Relaxed surfaces of WB (Fm-3m)

Miller indices refer to the conventional cell with roughly a = 4.5 Å. A slab's termination, or an adsorbate's site, needn't be the most stable one. Unless it was free, the lattice is the bulk crystal's, which may come from another functional.

A (100) slab (7 B and 7 W atoms), relaxed in r2SCAN:
14
Lattice="3.1479 0 0 0 3.1479 0 0 0 28.0956" pbc="T T F"
B 1.574 1.574 7.23
W 0 0 7.536
B 0 0 9.603
W 1.574 1.574 9.636
W 0 0 11.817
B 1.574 1.574 11.823
B 0 0 14.048
W 1.574 1.574 14.048
W 0 0 16.278
B 1.574 1.574 16.272
B 0 0 18.493
W 1.574 1.574 18.46
W 0 0 20.56
B 1.574 1.574 20.865
